Relaxed structures from a DFT study of Ti on Si's site at the single Shockley stacking fault (4,2) on (0001) in SiC (P63mc)

They can include metastable forms and reference structures, such as a clean host or a free molecule. Learned potentials proposed many of the starting structures, and made any amorphous part.

A guest at one site (C144Si143Ti), relaxed in r2SCAN:
288
Lattice="9.2357 -5.3322 0 0 10.6644 0 -1.5393 -0.8887 30.214" pbc="T T T"
Si 4.618 -2.666 0.001
Si 7.696 -2.666 0.001
Si 0 0 0.001
Si 3.078 0 0.001
Si 6.157 0 0.001
Si 1.539 2.666 0.001
Si 4.618 2.666 0.001
Si 7.696 2.666 0.001
Si 0 5.332 0.001
Si 3.078 5.332 0.001
Si 6.157 5.332 0.001
Si 1.539 7.998 0.001
C 4.618 -2.666 1.893
C 7.696 -2.666 1.893
C 0 0 1.894
C 3.078 0 1.893
C 6.157 0 1.893
C 1.539 2.666 1.893
C 4.618 2.666 1.893
C 7.696 2.666 1.893
C 0 5.332 1.893
C 3.078 5.332 1.893
C 6.157 5.332 1.894
C 1.539 7.998 1.893
Si 6.157 -3.555 2.518
Si 1.539 -0.889 2.518
Si 4.618 -0.889 2.518
Si 7.696 -0.889 2.518
Si 0 1.777 2.518
Si 3.078 1.777 2.518
Si 6.157 1.777 2.518
Si 1.539 4.443 2.518
Si 4.618 4.443 2.518
Si 7.696 4.443 2.518
Si 0 7.109 2.518
Si 3.079 7.109 2.518
C 6.157 -3.555 4.405
C 1.539 -0.889 4.405
C 4.618 -0.889 4.405
C 7.696 -0.889 4.405
C 0 1.777 4.405
C 3.078 1.777 4.405
C 6.157 1.777 4.405
C 1.539 4.443 4.405
C 4.618 4.443 4.405
C 7.696 4.443 4.405
C 0 7.109 4.405
C 3.079 7.109 4.405
Si 7.696 -4.444 5.031
Si 3.079 -1.778 5.031
Si 6.157 -1.777 5.031
Si 1.539 0.889 5.031
Si 4.618 0.888 5.031
Si 7.696 0.889 5.031
Si 0 3.555 5.031
Si 3.078 3.555 5.031
Si 6.157 3.555 5.031
Si 1.539 6.221 5.031
Si 4.618 6.22 5.031
Si 0 8.887 5.031
C 7.696 -4.444 6.918
C 3.079 -1.778 6.918
C 6.157 -1.777 6.918
C 1.539 0.888 6.918
C 4.618 0.888 6.918
C 7.696 0.889 6.918
C 0 3.555 6.918
C 3.078 3.555 6.918
C 6.156 3.554 6.918
C 1.54 6.221 6.918
C 4.618 6.22 6.918
C 0 8.887 6.918
Si 4.619 -2.667 7.548
Si 7.696 -2.666 7.549
Si 0 0 7.549
Si 3.079 0 7.549
Si 6.157 0 7.55
Si 1.539 2.666 7.549
Si 4.616 2.665 7.548
Si 7.696 2.666 7.549
Si 0 5.334 7.548
Si 3.078 5.332 7.55
Si 6.157 5.332 7.549
Si 1.539 7.998 7.549
C 4.621 -2.668 9.44
C 7.697 -2.666 9.441
C 0 0 9.443
C 3.079 -0.001 9.441
C 6.157 0 9.444
C 1.539 2.667 9.441
C 4.614 2.664 9.44
C 7.695 2.666 9.441
C 0 5.336 9.44
C 3.078 5.332 9.444
C 6.157 5.331 9.441
C 1.54 7.998 9.441
Si 7.696 -4.443 10.066
Si 3.083 -1.78 10.061
Si 6.158 -1.778 10.068
Si 1.54 0.889 10.066
Si 4.617 0.888 10.068
Si 7.696 0.89 10.068
Si 0 3.56 10.061
Si 3.077 3.554 10.068
Si 6.152 3.552 10.061
Si 1.539 6.222 10.068
Si 4.619 6.22 10.068
Si 0 8.886 10.066
C 3.088 -1.783 11.943
C 6.147 3.549 11.942
C 0 3.566 11.943
C 7.696 -4.443 11.954
C 6.16 -1.778 11.957
C 1.539 0.889 11.954
C 4.616 0.887 11.957
C 7.696 0.891 11.957
C 3.076 3.554 11.957
C 1.54 6.223 11.957
C 4.62 6.219 11.957
C 0 8.886 11.954
Si 6.158 -3.555 12.586
Si 1.551 -0.896 12.568
Si 4.621 -0.891 12.584
Si 7.697 -0.885 12.584
Si 0 1.791 12.568
Si 3.078 1.777 12.586
Si 6.154 1.776 12.584
Si 1.539 4.447 12.584
Si 4.615 4.441 12.584
Si 7.684 4.436 12.568
Si 0 7.11 12.586
Si 3.082 7.108 12.584
C 1.63 -0.941 14.437
C 0 1.882 14.437
C 7.605 4.391 14.437
C 6.157 -3.555 14.476
C 4.632 -0.892 14.476
C 7.691 -0.875 14.476
C 3.079 1.777 14.476
C 6.147 1.766 14.476
C 4.603 4.44 14.476
C 1.544 4.457 14.476
C 0 7.109 14.476
C 3.088 7.098 14.476
Si 4.619 -2.667 15.104
Si 7.688 -2.648 15.103
Ti 0 0 15.106
Si 3.098 -0.002 15.103
Si 6.157 0 15.104
Si 7.685 2.649 15.103
Si 1.548 2.684 15.103
Si 4.617 2.665 15.104
Si 0 5.333 15.104
Si 3.078 5.332 15.104
Si 6.137 5.33 15.103
Si 1.551 7.982 15.103
C 4.617 -2.666 16.994
C 7.695 -2.665 16.995
C 3.08 0 16.995
C 6.157 0 16.994
C 1.54 2.667 16.995
C 4.618 2.666 16.994
C 7.696 2.664 16.995
C 0 5.332 16.994
C 3.078 5.332 16.994
C 6.155 5.332 16.995
C 1.54 7.996 16.995
C 0 0 17.11
Si 7.686 -4.438 17.645
Si 3.078 -1.778 17.627
Si 6.156 -1.776 17.627
Si 1.549 0.894 17.645
Si 4.62 0.889 17.627
Si 7.695 0.886 17.627
Si 0 3.554 17.627
Si 3.08 3.556 17.627
Si 6.157 3.555 17.627
Si 1.54 6.219 17.627
Si 4.615 6.221 17.627
Si 0 8.875 17.645
C 7.687 -4.438 19.536
C 3.077 -1.777 19.522
C 6.156 -1.776 19.521
C 1.548 0.894 19.536
C 4.619 0.889 19.521
C 7.696 0.887 19.521
C 0 3.553 19.522
C 3.08 3.556 19.521
C 6.158 3.555 19.522
C 1.539 6.219 19.521
C 4.616 6.221 19.521
C 0 8.876 19.536
Si 4.617 -2.666 20.146
Si 0 0 20.144
Si 6.157 0 20.147
Si 4.619 2.666 20.146
Si 0 5.331 20.146
Si 3.078 5.332 20.147
Si 7.694 -2.663 20.151
Si 3.082 0 20.151
Si 1.542 2.669 20.151
Si 7.695 2.662 20.151
Si 6.153 5.332 20.151
Si 1.541 7.995 20.151
C 4.618 -2.666 22.034
C 7.696 -2.664 22.037
C 0 0 22.033
C 3.08 -0.001 22.037
C 6.157 0 22.034
C 1.539 2.668 22.037
C 4.617 2.666 22.034
C 7.695 2.665 22.037
C 0 5.332 22.034
C 3.078 5.332 22.034
C 6.155 5.331 22.037
C 1.541 7.997 22.037
Si 6.157 -3.555 22.666
Si 1.539 -0.889 22.666
Si 4.619 -0.89 22.667
Si 7.696 -0.888 22.667
Si 0 1.777 22.666
Si 3.079 1.777 22.666
Si 6.156 1.777 22.667
Si 1.539 4.445 22.667
Si 4.617 4.443 22.667
Si 7.696 4.443 22.666
Si 0 7.109 22.666
Si 3.08 7.109 22.667
C 6.157 -3.555 24.559
C 1.539 -0.889 24.559
C 4.618 -0.889 24.56
C 7.696 -0.888 24.56
C 0 1.777 24.559
C 3.078 1.777 24.559
C 6.156 1.777 24.56
C 1.539 4.444 24.56
C 4.617 4.443 24.56
C 7.696 4.443 24.559
C 0 7.109 24.559
C 3.079 7.109 24.56
Si 4.618 -2.666 25.184
Si 7.696 -2.666 25.183
Si 0 0 25.183
Si 3.079 0 25.183
Si 6.157 0 25.184
Si 1.539 2.666 25.183
Si 4.617 2.666 25.184
Si 7.696 2.666 25.183
Si 0 5.332 25.184
Si 3.078 5.332 25.184
Si 6.157 5.332 25.183
Si 1.539 7.998 25.183
C 4.618 -2.666 27.071
C 7.696 -2.666 27.071
C 0 0 27.071
C 3.078 0 27.071
C 6.157 0 27.071
C 1.539 2.666 27.071
C 4.618 2.666 27.071
C 7.696 2.666 27.071
C 0 5.332 27.071
C 3.078 5.332 27.071
C 6.157 5.332 27.071
C 1.539 7.998 27.071
Si 7.696 -4.444 27.697
Si 3.078 -1.778 27.697
Si 6.157 -1.778 27.697
Si 1.539 0.889 27.697
Si 4.618 0.888 27.697
Si 7.696 0.889 27.697
Si 0 3.555 27.697
Si 3.078 3.555 27.697
Si 6.157 3.555 27.697
Si 1.539 6.221 27.697
Si 4.618 6.221 27.697
Si 0 8.887 27.697
C 7.696 -4.444 29.584
C 3.078 -1.778 29.584
C 6.157 -1.778 29.584
C 1.539 0.889 29.584
C 4.618 0.888 29.584
C 7.696 0.889 29.584
C 0 3.555 29.584
C 3.078 3.555 29.584
C 6.157 3.555 29.584
C 1.539 6.221 29.584
C 4.618 6.221 29.584
C 0 8.887 29.584

A guest at one site (C144Si143Ti), relaxed in r2SCAN:
288
Lattice="9.2357 -5.3322 0 0 10.6644 0 -1.5393 -0.8887 30.214" pbc="T T T"
Si 4.618 -2.667 0.002
Si 7.697 -2.667 0.002
Si 0.001 -0.001 0.002
Si 3.079 -0.001 0.002
Si 6.158 -0.001 0.002
Si 1.54 2.665 0.002
Si 4.618 2.665 0.002
Si 7.697 2.665 0.002
Si 0.001 5.332 0.002
Si 3.079 5.332 0.002
Si 6.158 5.332 0.002
Si 1.54 7.998 0.002
C 4.618 -2.667 1.895
C 7.697 -2.667 1.895
C 0.001 -0.001 1.895
C 3.079 -0.001 1.895
C 6.158 -0.001 1.895
C 1.54 2.665 1.895
C 4.618 2.665 1.895
C 7.697 2.665 1.895
C 0.001 5.332 1.895
C 3.079 5.332 1.895
C 6.158 5.332 1.895
C 1.54 7.998 1.895
Si 6.158 -3.555 2.519
Si 1.54 -0.889 2.519
Si 4.618 -0.889 2.519
Si 7.697 -0.889 2.519
Si 0.001 1.777 2.519
Si 3.079 1.777 2.519
Si 6.158 1.777 2.519
Si 1.54 4.443 2.519
Si 4.618 4.443 2.519
Si 7.697 4.443 2.519
Si 0.001 7.109 2.519
Si 3.079 7.109 2.519
C 6.158 -3.555 4.407
C 1.54 -0.889 4.407
C 4.619 -0.889 4.406
C 7.697 -0.889 4.407
C 0.001 1.777 4.407
C 3.079 1.777 4.407
C 6.158 1.777 4.407
C 1.54 4.443 4.406
C 4.618 4.443 4.407
C 7.697 4.443 4.407
C 0.001 7.109 4.407
C 3.079 7.109 4.407
Si 7.697 -4.444 5.033
Si 3.079 -1.778 5.033
Si 6.158 -1.778 5.033
Si 1.54 0.888 5.033
Si 4.619 0.888 5.033
Si 7.697 0.888 5.033
Si 0.001 3.554 5.033
Si 3.079 3.554 5.033
Si 6.158 3.554 5.033
Si 1.54 6.22 5.033
Si 4.618 6.22 5.033
Si 0.001 8.886 5.033
C 7.697 -4.444 6.92
C 3.079 -1.778 6.92
C 6.158 -1.778 6.92
C 1.54 0.888 6.92
C 4.619 0.888 6.92
C 7.697 0.888 6.92
C 0.001 3.554 6.92
C 3.079 3.554 6.92
C 6.158 3.554 6.92
C 1.54 6.22 6.92
C 4.618 6.22 6.92
C 0 8.886 6.92
Si 4.619 -2.667 7.551
Si 7.697 -2.667 7.55
Si 0.001 -0.001 7.551
Si 3.079 -0.001 7.551
Si 6.158 -0.001 7.551
Si 1.54 2.666 7.551
Si 4.618 2.665 7.55
Si 7.697 2.665 7.551
Si 0.001 5.332 7.551
Si 3.079 5.332 7.551
Si 6.158 5.332 7.551
Si 1.54 7.998 7.55
C 4.619 -2.667 9.444
C 7.698 -2.667 9.442
C 0.001 -0.001 9.444
C 3.079 -0.001 9.444
C 6.158 -0.001 9.444
C 1.54 2.665 9.444
C 4.618 2.665 9.442
C 7.697 2.665 9.444
C 0.001 5.332 9.444
C 3.079 5.332 9.444
C 6.157 5.331 9.444
C 1.54 7.999 9.442
Si 7.697 -4.444 10.068
Si 3.079 -1.778 10.068
Si 6.159 -1.779 10.067
Si 1.54 0.888 10.068
Si 4.618 0.888 10.068
Si 7.697 0.888 10.069
Si 0.001 3.554 10.068
Si 3.079 3.554 10.068
Si 6.156 3.553 10.067
Si 1.54 6.222 10.067
Si 4.618 6.22 10.069
Si 0.001 8.886 10.068
C 7.697 -4.445 11.955
C 3.08 -1.778 11.955
C 6.161 -1.78 11.953
C 1.54 0.888 11.956
C 4.619 0.887 11.955
C 7.697 0.888 11.958
C 0.001 3.555 11.955
C 3.079 3.555 11.955
C 6.154 3.552 11.953
C 1.54 6.224 11.953
C 4.618 6.22 11.958
C 0 8.887 11.955
Si 6.159 -3.556 12.584
Si 1.54 -0.89 12.582
Si 4.623 -0.892 12.577
Si 7.698 -0.89 12.584
Si 0 1.777 12.582
Si 3.08 1.777 12.582
Si 6.156 1.776 12.584
Si 1.54 4.448 12.577
Si 4.617 4.442 12.584
Si 7.692 4.44 12.577
Si 0 7.11 12.584
Si 3.079 7.11 12.584
C 6.16 -3.557 14.473
C 1.54 -0.89 14.471
C 4.628 -0.895 14.459
C 7.7 -0.89 14.474
C 0 1.777 14.471
C 3.079 1.777 14.471
C 6.155 1.775 14.474
C 4.616 4.442 14.474
C 7.687 4.437 14.459
C 1.54 4.454 14.459
C 0 7.112 14.473
C 3.08 7.112 14.473
Si 4.622 -2.669 15.1
Si 7.698 -2.667 15.102
Si -0.011 -0.008 15.085
Si 3.091 -0.008 15.085
Si 6.161 -0.003 15.1
Si 1.54 2.679 15.085
Si 4.617 2.665 15.102
Si 7.693 2.664 15.1
Si 0.001 5.335 15.1
Si 3.079 5.335 15.1
Si 6.154 5.329 15.1
Si 1.54 7.999 15.102
C 4.629 -2.679 16.99
C 7.698 -2.667 16.992
C -0.092 -0.054 16.954
C 3.172 -0.054 16.954
C 6.173 -0.004 16.99
C 4.618 2.665 16.992
C 7.686 2.654 16.99
C 1.54 2.772 16.954
C -0.004 5.347 16.99
C 3.084 5.347 16.99
C 6.142 5.328 16.99
C 1.54 7.998 16.992
Si 7.676 -4.449 17.622
Si 3.093 -1.794 17.622
Si 6.159 -1.779 17.623
Ti 1.54 0.888 17.626
Si 4.639 0.884 17.622
Si 7.697 0.888 17.624
Si -0.006 3.574 17.622
Si 3.086 3.574 17.622
Si 6.156 3.553 17.623
Si 1.54 6.222 17.623
Si 4.618 6.22 17.624
Si -0.014 8.87 17.622
C 7.693 -4.446 19.52
C 3.082 -1.78 19.52
C 6.158 -1.778 19.518
C 4.622 0.886 19.52
C 7.697 0.888 19.519
C 0 3.558 19.52
C 3.079 3.558 19.52
C 6.157 3.554 19.518
C 1.54 6.221 19.518
C 4.618 6.22 19.519
C -0.003 8.884 19.52
C 1.54 0.888 19.622
Si 4.621 -2.668 20.146
Si 7.697 -2.667 20.144
Si 6.16 -0.002 20.146
Si 4.619 2.665 20.144
Si 7.694 2.664 20.146
Si 0 5.334 20.146
Si 3.079 5.334 20.146
Si 6.155 5.33 20.146
Si 1.54 7.997 20.144
Si -0.011 -0.007 20.161
Si 3.091 -0.007 20.161
Si 1.54 2.678 20.161
C 4.62 -2.668 22.034
C 7.698 -2.667 22.032
C -0.008 -0.005 22.046
C 3.087 -0.006 22.046
C 6.159 -0.002 22.034
C 1.54 2.675 22.046
C 4.618 2.665 22.032
C 7.695 2.665 22.034
C 0.001 5.333 22.034
C 3.079 5.333 22.034
C 6.156 5.33 22.034
C 1.54 7.998 22.032
Si 6.158 -3.557 22.665
Si 1.54 -0.89 22.668
Si 4.623 -0.892 22.672
Si 7.698 -0.889 22.665
Si 0 1.777 22.668
Si 3.08 1.777 22.668
Si 6.157 1.775 22.665
Si 1.54 4.448 22.672
Si 4.617 4.443 22.665
Si 7.692 4.44 22.672
Si 0 7.11 22.665
Si 3.08 7.11 22.665
C 6.158 -3.556 24.559
C 1.54 -0.89 24.561
C 4.621 -0.891 24.563
C 7.698 -0.89 24.559
C 0 1.777 24.561
C 3.079 1.777 24.561
C 6.157 1.776 24.559
C 1.54 4.446 24.563
C 4.617 4.443 24.559
C 7.694 4.441 24.563
C 0 7.11 24.559
C 3.079 7.11 24.559
Si 4.619 -2.668 25.185
Si 7.697 -2.667 25.184
Si 0 -0.001 25.184
Si 3.08 -0.001 25.184
Si 6.159 -0.001 25.185
Si 1.54 2.666 25.184
Si 4.618 2.665 25.184
Si 7.696 2.665 25.185
Si 0 5.333 25.185
Si 3.079 5.333 25.185
Si 6.156 5.331 25.185
Si 1.54 7.998 25.184
C 4.619 -2.667 27.072
C 7.697 -2.667 27.072
C 0 -0.001 27.072
C 3.079 -0.001 27.072
C 6.158 -0.001 27.072
C 1.54 2.666 27.072
C 4.619 2.666 27.072
C 7.697 2.665 27.072
C 0 5.332 27.072
C 3.08 5.332 27.072
C 6.157 5.332 27.072
C 1.54 7.997 27.072
Si 7.697 -4.444 27.698
Si 3.079 -1.778 27.698
Si 6.158 -1.778 27.698
Si 1.54 0.888 27.698
Si 4.619 0.888 27.698
Si 7.697 0.888 27.699
Si 0.001 3.554 27.698
Si 3.079 3.554 27.698
Si 6.158 3.554 27.698
Si 1.54 6.22 27.698
Si 4.618 6.22 27.699
Si 0.001 8.886 27.698
C 7.697 -4.444 29.585
C 3.079 -1.778 29.585
C 6.158 -1.778 29.585
C 1.54 0.888 29.585
C 4.619 0.888 29.585
C 7.697 0.888 29.586
C 0.001 3.554 29.585
C 3.079 3.554 29.585
C 6.158 3.554 29.585
C 1.54 6.22 29.585
C 4.618 6.22 29.586
C 0.001 8.886 29.585

A guest at one site (C144Si143Ti), relaxed in r2SCAN:
288
Lattice="9.2357 -5.3322 0 0 10.6644 0 -1.5393 -0.8887 30.214" pbc="T T T"
Si 4.618 -2.666 -0.001
Si 7.696 -2.666 -0.001
Si 0 0 -0.001
Si 3.078 0 -0.001
Si 6.157 0 -0.001
Si 1.539 2.666 -0.001
Si 4.618 2.666 -0.001
Si 7.696 2.666 -0.001
Si 0 5.332 -0.001
Si 3.078 5.332 -0.001
Si 6.157 5.332 -0.001
Si 1.539 7.998 -0.001
C 4.618 -2.666 1.891
C 7.696 -2.666 1.891
C 0 0 1.892
C 3.078 0 1.892
C 6.157 0 1.892
C 1.539 2.666 1.892
C 4.618 2.666 1.892
C 7.696 2.666 1.891
C 0 5.332 1.891
C 3.078 5.332 1.892
C 6.157 5.332 1.891
C 1.539 7.998 1.891
Si 6.157 -3.555 2.515
Si 1.539 -0.889 2.516
Si 4.618 -0.889 2.516
Si 7.696 -0.889 2.516
Si 0 1.777 2.516
Si 3.078 1.777 2.516
Si 6.157 1.777 2.516
Si 1.539 4.443 2.516
Si 4.618 4.443 2.516
Si 7.696 4.443 2.516
Si 0 7.109 2.515
Si 3.078 7.109 2.516
C 6.157 -3.555 4.401
C 1.539 -0.889 4.404
C 4.618 -0.889 4.404
C 7.696 -0.889 4.403
C 0 1.777 4.404
C 3.078 1.777 4.404
C 6.157 1.777 4.404
C 1.539 4.443 4.404
C 4.618 4.443 4.404
C 7.696 4.443 4.403
C 0 7.109 4.401
C 3.078 7.109 4.403
Si 7.695 -4.443 5.028
Si 3.079 -1.778 5.03
Si 6.157 -1.779 5.028
Si 1.539 0.888 5.03
Si 4.618 0.888 5.03
Si 7.697 0.889 5.028
Si 0 3.555 5.03
Si 3.079 3.555 5.03
Si 6.157 3.555 5.03
Si 1.538 6.221 5.028
Si 4.619 6.221 5.028
Si 0 8.886 5.028
C 7.694 -4.444 6.915
C 3.078 -1.778 6.917
C 6.158 -1.78 6.915
C 1.538 0.888 6.917
C 4.619 0.888 6.917
C 7.699 0.889 6.915
C 0 3.555 6.917
C 3.078 3.556 6.917
C 6.157 3.555 6.917
C 1.538 6.222 6.915
C 4.619 6.222 6.915
C -0.001 8.885 6.915
Si 4.618 -2.666 7.549
Si 7.697 -2.667 7.549
Si -0.005 -0.003 7.542
Si 3.078 -0.001 7.547
Si 6.162 -0.003 7.542
Si 1.538 2.666 7.547
Si 4.619 2.666 7.547
Si 7.696 2.665 7.549
Si 0.001 5.332 7.549
Si 3.078 5.337 7.542
Si 6.156 5.332 7.549
Si 1.539 7.999 7.549
C 4.619 -2.664 9.444
C 7.698 -2.669 9.444
C -0.01 -0.006 9.43
C 3.078 -0.001 9.442
C 6.167 -0.006 9.43
C 1.539 2.666 9.442
C 4.618 2.666 9.442
C 7.695 2.664 9.444
C 0.003 5.332 9.444
C 3.078 5.344 9.43
C 6.154 5.332 9.444
C 1.538 8.001 9.444
Si 7.693 -4.446 10.069
Si 3.078 -1.777 10.07
Si 6.16 -1.779 10.069
Si 1.527 0.881 10.053
Si 4.63 0.881 10.053
Si 7.699 0.886 10.069
Si 0.001 3.554 10.07
Si 3.078 3.569 10.053
Si 6.156 3.554 10.07
Si 1.539 6.224 10.069
Si 4.617 6.224 10.069
Si -0.003 8.885 10.069
C 1.447 0.835 11.921
C 4.71 0.835 11.921
C 3.078 3.661 11.921
C 7.682 -4.447 11.96
C 3.078 -1.778 11.959
C 6.167 -1.789 11.96
C 7.711 0.886 11.96
C 0 3.555 11.959
C 6.157 3.555 11.959
C 1.534 6.235 11.96
C 4.623 6.235 11.96
C -0.01 8.876 11.96
Si 6.157 -3.555 12.589
Si 1.528 -0.905 12.588
Si 4.629 -0.906 12.588
Si 7.697 -0.89 12.588
Si -0.02 1.775 12.588
Ti 3.078 1.777 12.588
Si 6.177 1.775 12.588
Si 7.695 4.443 12.588
Si 1.531 4.461 12.588
Si 4.626 4.461 12.588
Si 0 7.109 12.589
Si 3.078 7.111 12.588
C 6.157 -3.555 14.48
C 1.539 -0.891 14.48
C 4.618 -0.891 14.48
C 7.696 -0.889 14.478
C -0.002 1.778 14.48
C 6.159 1.778 14.48
C 1.537 4.445 14.48
C 4.619 4.445 14.48
C 7.697 4.443 14.478
C 0 7.109 14.48
C 3.078 7.109 14.478
C 3.078 1.777 14.593
Si 4.618 -2.669 15.108
Si 7.694 -2.665 15.108
Si 0 0 15.106
Si 3.078 -0.011 15.125
Si 6.157 0 15.106
Si 1.53 2.671 15.125
Si 4.627 2.671 15.125
Si 7.698 2.667 15.108
Si -0.002 5.333 15.108
Si 3.078 5.332 15.106
Si 6.159 5.333 15.108
Si 1.539 7.996 15.108
C 4.617 -2.668 16.996
C 7.695 -2.665 16.996
C 0.001 0 16.995
C 3.078 -0.011 17.011
C 6.156 0 16.995
C 1.53 2.671 17.011
C 4.627 2.671 17.011
C 7.698 2.667 16.996
C -0.002 5.332 16.996
C 3.078 5.331 16.995
C 6.159 5.332 16.996
C 1.54 7.996 16.996
Si 7.697 -4.442 17.628
Si 3.078 -1.784 17.635
Si 6.155 -1.778 17.628
Si 1.539 0.888 17.631
Si 4.618 0.888 17.631
Si 7.696 0.89 17.628
Si -0.005 3.558 17.635
Si 3.078 3.555 17.631
Si 6.162 3.558 17.635
Si 1.538 6.219 17.628
Si 4.618 6.219 17.628
Si 0.001 8.887 17.628
C 7.697 -4.443 19.521
C 3.078 -1.781 19.526
C 6.156 -1.778 19.521
C 1.539 0.888 19.524
C 4.618 0.888 19.524
C 7.696 0.889 19.521
C -0.003 3.556 19.526
C 3.078 3.555 19.524
C 6.16 3.556 19.526
C 1.539 6.22 19.521
C 4.618 6.22 19.521
C 0.001 8.887 19.521
Si 4.618 -2.668 20.147
Si 7.695 -2.666 20.147
Si 0 0 20.146
Si 3.078 -0.001 20.147
Si 6.157 0 20.146
Si 1.538 2.666 20.147
Si 4.619 2.666 20.147
Si 7.698 2.666 20.147
Si -0.001 5.333 20.147
Si 3.078 5.332 20.146
Si 6.158 5.333 20.147
Si 1.539 7.997 20.147
C 4.618 -2.667 22.034
C 7.696 -2.667 22.034
C 0 0 22.033
C 3.078 -0.001 22.033
C 6.157 0 22.033
C 1.539 2.666 22.033
C 4.618 2.666 22.033
C 7.697 2.666 22.034
C 0 5.333 22.034
C 3.078 5.332 22.033
C 6.157 5.333 22.034
C 1.539 7.998 22.034
Si 6.157 -3.555 22.666
Si 1.539 -0.889 22.665
Si 4.618 -0.889 22.665
Si 7.696 -0.889 22.665
Si 0 1.777 22.665
Si 3.078 1.777 22.664
Si 6.157 1.777 22.665
Si 1.539 4.443 22.665
Si 4.618 4.443 22.665
Si 7.696 4.443 22.665
Si 0 7.109 22.666
Si 3.078 7.109 22.665
C 6.157 -3.555 24.558
C 1.539 -0.889 24.557
C 4.618 -0.889 24.557
C 7.696 -0.889 24.557
C 0 1.777 24.557
C 3.078 1.777 24.557
C 6.157 1.777 24.557
C 1.539 4.443 24.557
C 4.618 4.443 24.557
C 7.696 4.443 24.557
C 0 7.109 24.558
C 3.078 7.109 24.557
Si 4.618 -2.666 25.182
Si 7.696 -2.666 25.182
Si 0 0 25.182
Si 3.078 0 25.182
Si 6.157 0 25.182
Si 1.539 2.666 25.182
Si 4.618 2.666 25.182
Si 7.696 2.666 25.182
Si 0 5.332 25.182
Si 3.078 5.332 25.182
Si 6.157 5.332 25.182
Si 1.539 7.998 25.182
C 4.618 -2.666 27.069
C 7.696 -2.666 27.069
C 0 0 27.069
C 3.078 0 27.069
C 6.157 0 27.069
C 1.539 2.666 27.069
C 4.618 2.666 27.069
C 7.696 2.666 27.069
C 0 5.332 27.069
C 3.078 5.332 27.069
C 6.157 5.332 27.069
C 1.539 7.998 27.069
Si 7.696 -4.444 27.695
Si 3.078 -1.778 27.695
Si 6.157 -1.778 27.695
Si 1.539 0.888 27.695
Si 4.618 0.888 27.695
Si 7.696 0.888 27.695
Si 0 3.554 27.695
Si 3.078 3.554 27.695
Si 6.157 3.555 27.695
Si 1.539 6.221 27.695
Si 4.618 6.221 27.695
Si 0 8.887 27.695
C 7.696 -4.444 29.582
C 3.078 -1.778 29.582
C 6.157 -1.778 29.582
C 1.539 0.888 29.582
C 4.618 0.888 29.582
C 7.696 0.888 29.582
C 0 3.554 29.582
C 3.078 3.554 29.582
C 6.157 3.555 29.582
C 1.539 6.221 29.582
C 4.618 6.221 29.582
C 0 8.887 29.582
